Relaxed structures from a DFT study of these cases:
- a 2-atom Ti cluster on bare β-Si3N4(0001)
- a single Ti adatom on bare β-Si3N4(0001)
- a 3-atom Ti cluster on bare β-Si3N4(0001)

They can include metastable forms and reference structures, such as a clean host or a free molecule. Learned potentials proposed many of the starting structures, and made any amorphous part.

A slab (H18N60Si45Ti2, net moment 2 μB), relaxed in rev-vdW-DF2 with the first 60 atoms held:
125
Lattice="13.1581 0 0 -6.5791 11.3953 0 0 0 25.8" pbc="T T F"
H 10.907 0.976 2
H 6.859 1.36 2
H 1.971 1.461 2
H 4.328 4.775 2
H 0.28 5.159 2
H 8.55 5.26 2
H -2.251 8.573 2
H 6.859 8.957 2
H 1.971 9.058 2
H 4.547 1.866 2.36
H -0.658 2.726 2.36
H 9.269 3.005 2.36
H -2.032 5.664 2.36
H 5.922 6.525 2.36
H 2.69 6.803 2.36
H 4.547 9.463 2.36
H -0.657 10.323 2.36
H -3.889 10.601 2.36
N 8.772 0 3.197
Si 10.487 0.212 3.197
Si 7.731 1.379 3.197
Si 1.52 2.207 3.197
N -0.204 2.392 3.197
N 4.609 2.426 3.197
N 8.752 2.779 3.197
N 2.193 3.798 3.197
Si 3.908 4.011 3.197
Si 1.152 5.177 3.197
Si 8.099 6.006 3.197
N -1.97 6.225 3.197
N 6.376 6.19 3.197
N 2.173 6.577 3.197
N -4.386 7.597 3.197
Si -2.672 7.809 3.197
Si 7.731 8.975 3.197
Si 1.52 9.804 3.197
N -0.204 9.989 3.197
N 4.609 10.023 3.197
N -4.406 10.375 3.197
N 4.386 0 4.649
N 10.985 1.02 4.649
N 1.97 1.372 4.649
N 6.782 1.406 4.649
Si 5.059 1.591 4.649
Si -1.152 2.42 4.649
Si 9.251 3.586 4.649
N -2.193 3.798 4.649
N 4.406 4.818 4.649
N 0.203 5.205 4.649
N 8.549 5.171 4.649
Si -1.52 5.39 4.649
Si 5.427 6.218 4.649
Si 2.672 7.384 4.649
N 4.386 7.597 4.649
N -2.173 8.617 4.649
N 1.97 8.969 4.649
N 6.782 9.003 4.649
Si 5.059 9.188 4.649
Si -1.152 10.017 4.649
Si -3.908 11.183 4.649
N 8.785 0.019 6.117
Si 10.51 0.215 6.131
Si 7.747 1.405 6.084
Si 1.485 2.175 6.105
N -0.241 2.367 6.139
N 4.658 2.406 6.132
N 8.747 2.83 6.132
N 2.187 3.765 6.138
Si 3.912 3.97 6.079
Si 1.151 5.156 6.12
Si 8.081 6.01 6.088
N -1.945 6.226 6.116
N 6.342 6.162 6.13
N 2.198 6.54 6.064
N 8.744 7.606 6.126
Si -2.679 7.808 6.113
Si 7.75 9.027 6.086
Si 1.507 9.825 6.085
N -0.224 9.959 6.124
N 4.647 10.018 6.115
N -4.417 10.445 6.141
N 4.306 4.84 7.544
Si 2.653 7.376 7.479
N -2.37 8.705 7.537
N 2.067 8.984 7.453
N 10.982 0.954 7.636
N 6.819 1.296 7.558
N 2.047 1.438 7.598
N 8.59 5.247 7.59
N 0.291 5.258 7.618
Si -1.453 5.404 7.604
Si 5.424 6.156 7.641
N 6.795 8.98 7.568
Si 5.076 9.216 7.598
Si -1.151 9.934 7.632
Si 5.104 1.593 7.676
Si -1.164 2.393 7.695
Si 9.249 3.606 7.674
N -2.18 3.83 7.659
N 4.396 7.598 7.694
Si -3.871 11.2 7.694
N -2.129 11.376 7.722
Si 7.993 1.392 8.793
Si 1.383 2.434 8.844
Si 3.849 3.8 8.827
Si 7.885 6.177 8.828
N -1.758 6.481 8.922
Si 7.916 9.066 8.855
N 2.334 6.687 9.043
N -0.112 9.356 8.958
Si 10.527 0.108 9.142
N 4.667 2.433 9.075
N -0.209 2.451 9.084
N 8.76 2.791 9.064
N 6.282 6.19 9.101
Si -2.692 7.947 9.123
Si 1.633 9.615 9.068
N 4.479 9.828 9.096
N -4.375 10.399 9.107
Si 1.132 5.385 9.237
N 2.141 11.322 9.242
N 2.213 3.876 9.338
N 8.712 7.597 9.32
Ti -0.386 7.551 9.72
Ti 3.605 8.076 9.744

A slab (H18N60Si45Ti3), relaxed in r2SCAN+rVV10 with the first 60 atoms held:
126
Lattice="13.1581 0 0 -6.5791 11.3953 0 0 0 25.8" pbc="T T F"
H 10.907 0.976 2
H 6.859 1.36 2
H 1.971 1.461 2
H 4.328 4.775 2
H 0.28 5.159 2
H 8.55 5.26 2
H -2.251 8.573 2
H 6.859 8.957 2
H 1.971 9.058 2
H 4.547 1.866 2.36
H -0.658 2.726 2.36
H 9.269 3.005 2.36
H -2.032 5.664 2.36
H 5.922 6.525 2.36
H 2.69 6.803 2.36
H 4.547 9.463 2.36
H -0.657 10.323 2.36
H -3.889 10.601 2.36
N 8.772 0 3.197
Si 10.487 0.212 3.197
Si 7.731 1.379 3.197
Si 1.52 2.207 3.197
N -0.204 2.392 3.197
N 4.609 2.426 3.197
N 8.752 2.779 3.197
N 2.193 3.798 3.197
Si 3.908 4.011 3.197
Si 1.152 5.177 3.197
Si 8.099 6.006 3.197
N -1.97 6.225 3.197
N 6.376 6.19 3.197
N 2.173 6.577 3.197
N -4.386 7.597 3.197
Si -2.672 7.809 3.197
Si 7.731 8.975 3.197
Si 1.52 9.804 3.197
N -0.204 9.989 3.197
N 4.609 10.023 3.197
N -4.406 10.375 3.197
N 4.386 0 4.649
N 10.985 1.02 4.649
N 1.97 1.372 4.649
N 6.782 1.406 4.649
Si 5.059 1.591 4.649
Si -1.152 2.42 4.649
Si 9.251 3.586 4.649
N -2.193 3.798 4.649
N 4.406 4.818 4.649
N 0.203 5.205 4.649
N 8.549 5.171 4.649
Si -1.52 5.39 4.649
Si 5.427 6.218 4.649
Si 2.672 7.384 4.649
N 4.386 7.597 4.649
N -2.173 8.617 4.649
N 1.97 8.969 4.649
N 6.782 9.003 4.649
Si 5.059 9.188 4.649
Si -1.152 10.017 4.649
Si -3.908 11.183 4.649
N -4.401 10.331 6.045
N 8.816 0.022 6.14
Si 10.553 0.188 6.098
Si 7.775 1.405 6.057
Si 1.471 2.205 6.087
N -0.245 2.365 6.105
N 4.652 2.43 6.104
N 8.739 2.831 6.118
N 2.205 3.778 6.135
Si 3.911 4.004 6.082
Si 1.159 5.179 6.114
Si 8.072 5.997 6.079
N -1.965 6.225 6.081
N 6.34 6.153 6.123
N 2.162 6.596 6.118
N 8.757 7.584 6.123
Si -2.677 7.8 6.098
Si 7.711 8.951 6.108
Si 1.528 9.822 6.117
N -0.206 10.037 6.084
N 4.657 9.994 6.134
N 1.911 1.309 7.48
N 6.819 1.338 7.521
N 0.164 4.998 7.486
N 8.654 5.26 7.546
Si -1.523 5.382 7.536
N -2.207 8.669 7.504
Si -1.186 10.031 7.51
Si -3.971 11.154 7.456
N 4.344 0.043 7.622
N 10.993 1.029 7.598
Si 5.127 1.603 7.551
Si -1.135 2.457 7.629
N 4.386 4.755 7.608
Si 2.601 7.407 7.638
N 1.952 9.041 7.589
N 6.852 9.02 7.61
Si 9.224 3.618 7.653
N 10.941 3.802 7.654
Si 5.432 6.197 7.675
N 4.351 7.557 7.657
Si 5.092 9.149 7.68
Si 7.981 1.424 8.77
Si 3.797 3.705 8.793
Si 8.024 6.275 8.763
Si 3.836 11.354 8.804
N -0.021 2.632 8.948
N -1.654 6.377 8.904
N 4.552 2.235 9.04
N 8.717 2.82 9.039
N 6.435 6.227 9.016
N 1.757 6.77 8.969
N -0.286 10.186 8.951
N -4.205 10.414 9.012
Si 1.585 1.934 9.099
Si 0.643 4.32 9.062
Si -2.443 7.883 9.096
Si 7.842 9.067 9.088
Si 1.424 9.711 9.136
N 4.59 9.967 9.061
N -4.237 7.639 9.238
N 2.227 3.628 9.265
N 2.18 11.386 9.256
Ti 3.598 0.38 9.703
Ti 0.163 6.646 9.72
Ti -0.675 9.352 10.565

A slab (H18N60Si45Ti3, net moment 2 μB), relaxed in PBEsol with the first 60 atoms held:
126
Lattice="13.1581 0 0 -6.5791 11.3953 0 0 0 25.8" pbc="T T F"
H 10.907 0.976 2
H 6.859 1.36 2
H 1.971 1.461 2
H 4.328 4.775 2
H 0.28 5.159 2
H 8.55 5.26 2
H -2.251 8.573 2
H 6.859 8.957 2
H 1.971 9.058 2
H 4.547 1.866 2.36
H -0.658 2.726 2.36
H 9.269 3.005 2.36
H -2.032 5.664 2.36
H 5.922 6.525 2.36
H 2.69 6.803 2.36
H 4.547 9.463 2.36
H -0.657 10.323 2.36
H -3.889 10.601 2.36
N 8.772 0 3.197
Si 10.487 0.212 3.197
Si 7.731 1.379 3.197
Si 1.52 2.207 3.197
N -0.204 2.392 3.197
N 4.609 2.426 3.197
N 8.752 2.779 3.197
N 2.193 3.798 3.197
Si 3.908 4.011 3.197
Si 1.152 5.177 3.197
Si 8.099 6.006 3.197
N -1.97 6.225 3.197
N 6.376 6.19 3.197
N 2.173 6.577 3.197
N -4.386 7.597 3.197
Si -2.672 7.809 3.197
Si 7.731 8.975 3.197
Si 1.52 9.804 3.197
N -0.204 9.989 3.197
N 4.609 10.023 3.197
N -4.406 10.375 3.197
N 4.386 0 4.649
N 10.985 1.02 4.649
N 1.97 1.372 4.649
N 6.782 1.406 4.649
Si 5.059 1.591 4.649
Si -1.152 2.42 4.649
Si 9.251 3.586 4.649
N -2.193 3.798 4.649
N 4.406 4.818 4.649
N 0.203 5.205 4.649
N 8.549 5.171 4.649
Si -1.52 5.39 4.649
Si 5.427 6.218 4.649
Si 2.672 7.384 4.649
N 4.386 7.597 4.649
N -2.173 8.617 4.649
N 1.97 8.969 4.649
N 6.782 9.003 4.649
Si 5.059 9.188 4.649
Si -1.152 10.017 4.649
Si -3.908 11.183 4.649
Si 10.56 0.199 6.112
Si 7.772 1.405 6.066
Si 1.474 2.204 6.102
N -0.246 2.363 6.115
N 4.652 2.428 6.11
N 8.738 2.836 6.128
N 2.208 3.778 6.146
Si 3.914 4.009 6.094
Si 1.153 5.17 6.121
Si 8.072 5.99 6.087
N 6.338 6.15 6.131
N -1.965 6.227 6.088
N 2.162 6.59 6.119
N 8.748 7.58 6.131
Si -2.687 7.799 6.096
Si 7.701 8.95 6.117
Si 1.544 9.826 6.126
N -0.195 10.037 6.079
N 4.657 9.995 6.141
N -4.407 10.333 6.052
N 8.823 0.029 6.153
N 1.917 1.321 7.51
N 6.812 1.322 7.532
N 0.164 4.985 7.496
N -2.228 8.678 7.493
Si -1.183 10.018 7.492
Si -3.984 11.155 7.47
N 4.349 0.03 7.649
N 10.996 1.04 7.616
Si 5.119 1.603 7.565
N 4.395 4.752 7.626
N 8.662 5.258 7.558
Si -1.517 5.401 7.556
Si 2.6 7.413 7.624
N 1.978 9.049 7.597
N 6.84 9.021 7.622
Si -1.119 2.474 7.656
Si 9.226 3.609 7.671
N 10.943 3.818 7.688
Si 5.439 6.198 7.688
N 4.346 7.551 7.67
Si 5.077 9.152 7.691
Si 7.983 1.409 8.783
Si 3.787 3.694 8.809
Si 8.031 6.293 8.764
Si 3.817 11.352 8.813
N -1.615 6.436 8.92
N -0.255 10.09 8.929
N -0.017 2.647 8.988
N 6.437 6.254 9.042
N 1.685 6.826 8.951
N -4.225 10.422 9.033
N 4.536 2.213 9.063
N 8.716 2.814 9.065
Si 0.626 4.358 9.111
Si -2.443 7.949 9.112
Si 7.826 9.063 9.106
N 4.577 9.959 9.089
Si 1.599 1.937 9.155
Si 1.463 9.638 9.207
N 2.222 3.655 9.319
N -4.229 7.652 9.265
N 2.165 11.367 9.293
Ti 3.641 0.317 9.693
Ti 0.143 6.74 9.769
Ti -0.902 9.587 10.535

A slab (H18N60Si45Ti3, net moment 2 μB), relaxed in rev-vdW-DF2 with the first 60 atoms held:
126
Lattice="13.1581 0 0 -6.5791 11.3953 0 0 0 25.8" pbc="T T F"
H 10.907 0.976 2
H 6.859 1.36 2
H 1.971 1.461 2
H 4.328 4.775 2
H 0.28 5.159 2
H 8.55 5.26 2
H -2.251 8.573 2
H 6.859 8.957 2
H 1.971 9.058 2
H 4.547 1.866 2.36
H -0.658 2.726 2.36
H 9.269 3.005 2.36
H -2.032 5.664 2.36
H 5.922 6.525 2.36
H 2.69 6.803 2.36
H 4.547 9.463 2.36
H -0.657 10.323 2.36
H -3.889 10.601 2.36
N 8.772 0 3.197
Si 10.487 0.212 3.197
Si 7.731 1.379 3.197
Si 1.52 2.207 3.197
N -0.204 2.392 3.197
N 4.609 2.426 3.197
N 8.752 2.779 3.197
N 2.193 3.798 3.197
Si 3.908 4.011 3.197
Si 1.152 5.177 3.197
Si 8.099 6.006 3.197
N -1.97 6.225 3.197
N 6.376 6.19 3.197
N 2.173 6.577 3.197
N -4.386 7.597 3.197
Si -2.672 7.809 3.197
Si 7.731 8.975 3.197
Si 1.52 9.804 3.197
N -0.204 9.989 3.197
N 4.609 10.023 3.197
N -4.406 10.375 3.197
N 4.386 0 4.649
N 10.985 1.02 4.649
N 1.97 1.372 4.649
N 6.782 1.406 4.649
Si 5.059 1.591 4.649
Si -1.152 2.42 4.649
Si 9.251 3.586 4.649
N -2.193 3.798 4.649
N 4.406 4.818 4.649
N 0.203 5.205 4.649
N 8.549 5.171 4.649
Si -1.52 5.39 4.649
Si 5.427 6.218 4.649
Si 2.672 7.384 4.649
N 4.386 7.597 4.649
N -2.173 8.617 4.649
N 1.97 8.969 4.649
N 6.782 9.003 4.649
Si 5.059 9.188 4.649
Si -1.152 10.017 4.649
Si -3.908 11.183 4.649
Si 10.56 0.198 6.117
Si 7.773 1.406 6.072
Si 1.474 2.2 6.109
N -0.247 2.363 6.12
N 4.653 2.425 6.116
N 8.739 2.837 6.134
N 2.207 3.776 6.146
Si 3.913 4.006 6.098
Si 1.151 5.171 6.128
Si 8.07 5.993 6.091
N -1.96 6.227 6.095
N 6.335 6.151 6.138
N 2.16 6.594 6.127
N 8.75 7.583 6.131
Si -2.683 7.801 6.103
Si 7.702 8.953 6.123
Si 1.541 9.823 6.133
N -0.198 10.035 6.087
N 4.658 9.994 6.147
N -4.404 10.336 6.058
N 8.822 0.027 6.152
N 1.915 1.317 7.524
N 6.819 1.327 7.545
N 0.17 4.982 7.51
N -2.229 8.675 7.509
Si -1.179 10.014 7.507
Si -3.978 11.154 7.48
N 10.995 1.04 7.624
Si 5.125 1.608 7.577
N 4.387 4.75 7.634
N 8.654 5.264 7.567
Si -1.509 5.406 7.567
Si 2.595 7.415 7.639
N 6.843 9.021 7.634
N 1.971 9.052 7.612
N 4.355 0.032 7.662
Si -1.123 2.473 7.663
Si 9.224 3.619 7.679
N 10.943 3.823 7.693
Si 5.432 6.192 7.7
N 4.345 7.553 7.681
Si 5.08 9.155 7.701
Si 7.971 1.43 8.817
Si 3.801 3.704 8.845
Si 8.022 6.268 8.802
Si 3.833 11.37 8.848
N -1.608 6.436 8.94
N -0.025 2.643 9.003
N 1.693 6.82 8.977
N -0.261 10.082 8.955
N -4.215 10.412 9.043
N 4.555 2.22 9.081
N 8.714 2.835 9.084
Si 0.63 4.354 9.132
N 6.423 6.236 9.063
Si -2.452 7.941 9.134
Si 7.816 9.066 9.133
N 4.576 9.962 9.102
Si 1.588 1.925 9.175
Si 1.467 9.655 9.229
N 2.226 3.643 9.328
N -4.242 7.642 9.281
N 2.17 11.386 9.305
Ti 3.642 0.319 9.73
Ti 0.153 6.729 9.818
Ti -0.911 9.584 10.579
